Relaxed structures: Im-3m W(110) on Pm-3m ScAl3(100)

12 cells of W(110) on 5 of ScAl3(100), with [001] along [012]; the film is strained by +2.1% and −3.7% in the plane and +0.8% along its normal. The learned potential PET-MAD placed the film on the substrate, for up to three pairs of terminations. DFT then relaxed up to 6 Å on each side of the interface, with the rest of the substrate held and the rest of the film rigid, and the same atoms of each slab alone.

The interface (Al45Sc15W72), relaxed in r2SCAN+rVV10:
132
Lattice="4.0794 8.1589 0 -8.1589 4.0794 0 0 0 38.4" pbc="T T F"
Al -2.04 2.045 7.347
Al -6.12 6.124 7.347
Al -2.04 6.124 7.347
Al 2.039 6.124 7.347
Al -2.04 10.204 7.347
Sc 0 0.003 7.369
Sc -4.08 4.083 7.369
Sc 0 4.083 7.369
Sc -4.08 8.162 7.369
Sc 0 8.162 7.369
Al -4.079 2.043 9.376
Al 0 2.043 9.376
Al -6.117 4.086 9.376
Al -2.038 4.086 9.376
Al 2.042 4.086 9.376
Al -4.079 6.122 9.376
Al 0 6.122 9.376
Al -2.038 8.165 9.376
Al 2.042 8.165 9.376
Al -4.079 10.202 9.376
Al -2.039 2.042 11.444
Al -6.118 6.121 11.444
Al -2.039 6.121 11.444
Al 2.041 6.121 11.444
Al -2.039 10.201 11.444
Sc 0 0.001 11.451
Sc -4.08 4.08 11.451
Sc 0 4.08 11.451
Sc -4.08 8.16 11.451
Sc 0 8.16 11.451
Al -4.078 2.042 13.483
Al 0 2.046 13.5
Al -6.112 4.095 13.498
Al -2.034 4.076 13.508
Al 2.031 4.065 13.491
Al -4.082 6.125 13.497
Al -0.009 6.1 13.499
Al -2.039 8.157 13.492
Al 2.04 8.18 13.479
Al -4.077 10.21 13.486
Al 2.022 6.125 15.43
Sc -0.005 0.022 15.506
Sc -4.072 4.087 15.518
Sc 0 8.141 15.494
Sc -4.079 8.211 15.511
Al -1.994 10.221 15.538
Al -2.069 2.033 15.554
Sc 0.006 4.023 15.566
Al -6.092 6.119 15.57
Al -2.066 6.109 15.574
Al -1.994 8.144 17.537
Al -0.34 6.036 17.642
Al -0.298 1.848 17.712
Al -2.174 4.028 17.707
Al -5.989 4.284 17.721
Al -4.033 6.351 17.707
Al -0.057 10.103 17.698
Al -3.593 10.317 17.659
Al 2.218 4.817 17.801
Al 1.969 7.586 17.763
W -3.381 8.081 19.834
W -0.576 8.393 19.829
W -0.588 3.358 19.895
W -1.988 5.729 19.853
W -1.973 10.747 19.878
W -3.313 3 19.96
W -7.411 4.979 19.961
W -4.712 5.293 19.971
W 0.803 6.054 19.951
W -6.071 7.617 20
W 2.142 8.848 19.977
W -4.745 10.434 19.96
W -1.29 7.056 22.127
W -2.653 9.415 22.13
W 0.063 9.761 22.149
W -1.293 1.967 22.177
W -5.365 3.962 22.187
W -2.649 4.345 22.173
W 0.061 4.666 22.166
W -6.731 6.352 22.187
W -4 6.705 22.154
W 1.424 7.392 22.177
W -5.37 9.081 22.174
W -4.01 11.805 22.186
W -3.329 2.967 24.42
W -0.611 3.31 24.422
W -7.411 5.003 24.427
W -4.69 5.344 24.419
W -1.97 5.693 24.41
W 0.749 6.027 24.414
W -6.047 7.725 24.42
W -3.33 8.065 24.408
W -0.613 8.406 24.407
W 2.103 8.749 24.42
W -4.692 10.445 24.415
W -1.97 10.775 24.415
W -1.291 1.946 26.67
W -5.371 3.986 26.67
W -2.651 4.326 26.67
W 0.069 4.666 26.67
W -6.73 6.365 26.67
W -4.011 6.705 26.67
W -1.291 7.045 26.67
W 1.428 7.385 26.67
W -5.371 9.085 26.67
W -2.651 9.425 26.67
W 0.069 9.765 26.67
W -4.011 11.805 26.67
W -3.331 2.967 28.912
W -0.612 3.307 28.912
W -7.411 5.007 28.912
W -4.691 5.347 28.912
W -1.971 5.687 28.912
W 0.748 6.027 28.912
W -6.051 7.727 28.912
W -3.331 8.067 28.912
W -0.612 8.407 28.912
W 2.108 8.746 28.912
W -4.691 10.446 28.912
W -1.971 10.786 28.912
W -1.293 1.948 31.087
W -5.373 3.987 31.087
W -2.653 4.327 31.087
W 0.067 4.667 31.087
W -6.732 6.367 31.087
W -4.013 6.707 31.087
W -1.293 7.047 31.087
W 1.426 7.387 31.087
W -5.373 9.087 31.087
W -2.653 9.427 31.087
W 0.067 9.767 31.087
W -4.013 11.806 31.087

The strained slab of Im-3m W(110) alone (W72), relaxed in r2SCAN+rVV10:
72
Lattice="4.0794 8.1589 0 -8.1589 4.0794 0 0 0 25.6" pbc="T T F"
W -3.329 2.969 7.231
W -0.609 3.309 7.232
W -7.408 5.009 7.232
W -4.688 5.348 7.232
W -1.969 5.688 7.231
W 0.751 6.028 7.231
W -6.048 7.728 7.231
W -3.328 8.068 7.232
W -0.609 8.408 7.231
W 2.111 8.748 7.232
W -4.688 10.448 7.232
W -1.969 10.788 7.232
W -1.288 1.949 9.416
W -5.368 3.989 9.416
W -2.648 4.329 9.416
W 0.071 4.669 9.416
W -6.728 6.369 9.416
W -4.008 6.708 9.416
W -1.288 7.049 9.416
W 1.431 7.388 9.416
W -5.368 9.088 9.416
W -2.648 9.428 9.416
W 0.072 9.768 9.416
W -4.008 11.808 9.416
W -3.327 2.969 11.675
W -0.608 3.309 11.675
W -7.407 5.009 11.675
W -4.687 5.349 11.675
W -1.968 5.689 11.675
W 0.752 6.029 11.675
W -6.047 7.728 11.675
W -3.327 8.068 11.675
W -0.608 8.408 11.675
W 2.112 8.748 11.675
W -4.687 10.448 11.675
W -1.968 10.788 11.675
W -1.287 1.949 13.93
W -5.367 3.989 13.93
W -2.647 4.329 13.93
W 0.073 4.669 13.93
W -6.726 6.369 13.93
W -4.007 6.708 13.93
W -1.287 7.048 13.93
W 1.432 7.388 13.93
W -5.367 9.088 13.93
W -2.647 9.428 13.93
W 0.073 9.768 13.93
W -4.007 11.808 13.93
W -3.327 2.97 16.172
W -0.608 3.31 16.172
W -7.407 5.01 16.172
W -4.687 5.35 16.172
W -1.967 5.69 16.172
W 0.752 6.03 16.172
W -6.047 7.73 16.172
W -3.327 8.07 16.172
W -0.608 8.41 16.172
W 2.112 8.75 16.172
W -4.687 10.449 16.172
W -1.967 10.789 16.172
W -1.289 1.951 18.347
W -5.369 3.99 18.347
W -2.649 4.33 18.347
W 0.071 4.67 18.347
W -6.728 6.37 18.347
W -4.009 6.71 18.347
W -1.289 7.05 18.347
W 1.43 7.39 18.347
W -5.369 9.09 18.347
W -2.649 9.43 18.347
W 0.071 9.77 18.347
W -4.009 11.809 18.347

The interface (Al45Sc15W72), relaxed in r2SCAN+rVV10:
132
Lattice="4.0794 8.1589 0 -8.1589 4.0794 0 0 0 38.4" pbc="T T F"
Al 0.001 2.037 7.284
Al -6.121 4.082 7.284
Al -2.042 4.082 7.284
Al 2.038 4.082 7.284
Al -4.079 6.117 7.284
Al 0.001 6.117 7.284
Al -2.042 8.161 7.284
Al 2.038 8.161 7.284
Al -4.079 10.196 7.284
Al 0.001 10.196 7.284
Al -2.041 2.041 9.325
Al -6.12 6.12 9.325
Al -2.041 6.12 9.325
Al 2.039 6.12 9.325
Al -2.041 10.2 9.325
Sc -4.081 4.078 9.384
Sc -0.002 4.078 9.384
Sc -4.081 8.158 9.384
Sc -0.002 8.158 9.384
Sc 4.077 8.158 9.384
Al -0.002 2.039 11.414
Al -6.119 4.08 11.414
Al -2.039 4.08 11.414
Al 2.04 4.08 11.414
Al -4.082 6.118 11.414
Al -0.002 6.118 11.414
Al -2.039 8.159 11.414
Al 2.04 8.159 11.414
Al -4.082 10.198 11.414
Al -0.002 10.198 11.414
Sc 0.008 4.087 13.447
Sc 4.068 8.149 13.447
Al -2.038 2.054 13.455
Sc -4.081 4.078 13.452
Al -6.125 6.104 13.455
Al -2.028 6.127 13.477
Al 2.038 6.118 13.462
Sc -4.083 8.141 13.455
Sc 0 8.175 13.456
Al -2.055 10.19 13.478
Al -0.003 2.038 15.472
Al -4.109 2.09 15.492
Al -6.17 4.043 15.522
Al -1.995 4.113 15.522
Al -4.056 6.069 15.489
Al 0.018 6.165 15.54
Al -6.104 8.143 15.473
Al -2.042 8.158 15.538
Al 2.019 8.173 15.472
Al -4.102 10.149 15.54
Sc 0.189 4.052 17.529
Sc 3.879 8.18 17.531
Al -1.912 2.272 17.591
Sc -4.081 4.083 17.568
Al -6.257 5.885 17.585
Al -1.85 6.102 17.607
Sc -4.182 7.923 17.583
Sc 0.097 8.388 17.583
Al -2.234 10.214 17.606
Al 2.035 6.114 17.779
W -0.008 2.033 19.884
W -6.76 3.791 19.93
W -1.416 4.352 19.929
W -2.758 1.668 19.994
W 1.411 4.734 20.019
W -5.418 6.475 19.994
W -2.758 6.793 19.989
W -0.048 6.999 19.98
W 2.652 7.49 20.019
W -4.05 9.303 19.982
W -1.341 9.507 19.989
W -4.088 4.07 20.205
W -0.682 0.68 22.216
W -2.024 3.043 22.242
W 0.664 3.383 22.216
W -6.153 5.099 22.242
W -0.679 5.768 22.226
W 2.031 6.111 22.238
W -4.76 7.811 22.236
W -2.048 8.15 22.242
W 0.662 8.49 22.236
W -3.419 10.533 22.227
W -4.774 2.7 22.273
W -3.402 5.442 22.273
W -2.727 1.688 24.488
W -0.009 2.031 24.491
W -6.81 3.737 24.494
W -4.088 4.071 24.501
W -1.367 4.405 24.494
W 1.349 4.749 24.487
W -5.45 6.454 24.488
W -2.727 6.794 24.498
W -0.006 7.127 24.489
W 2.713 7.472 24.487
W -4.091 9.174 24.489
W -1.37 9.506 24.498
W -0.689 0.671 26.744
W -4.768 2.711 26.744
W -2.049 3.051 26.744
W 0.671 3.391 26.744
W -6.128 5.091 26.744
W -3.409 5.431 26.744
W -0.689 5.771 26.744
W 2.031 6.111 26.744
W -4.768 7.81 26.744
W -2.049 8.15 26.744
W 0.671 8.49 26.744
W -3.409 10.53 26.744
W -2.729 1.693 28.987
W -0.009 2.033 28.987
W -6.808 3.732 28.987
W -4.089 4.072 28.987
W -1.369 4.412 28.987
W 1.351 4.752 28.987
W -5.449 6.452 28.987
W -2.729 6.792 28.987
W -0.009 7.132 28.987
W 2.71 7.472 28.987
W -4.089 9.172 28.987
W -1.369 9.512 28.987
W -0.691 0.673 31.162
W -4.77 2.713 31.162
W -2.051 3.053 31.162
W 0.669 3.393 31.162
W -6.13 5.092 31.162
W -3.411 5.432 31.162
W -0.691 5.772 31.162
W 2.029 6.112 31.162
W -4.77 7.812 31.162
W -2.051 8.152 31.162
W 0.669 8.492 31.162
W -3.411 10.532 31.162
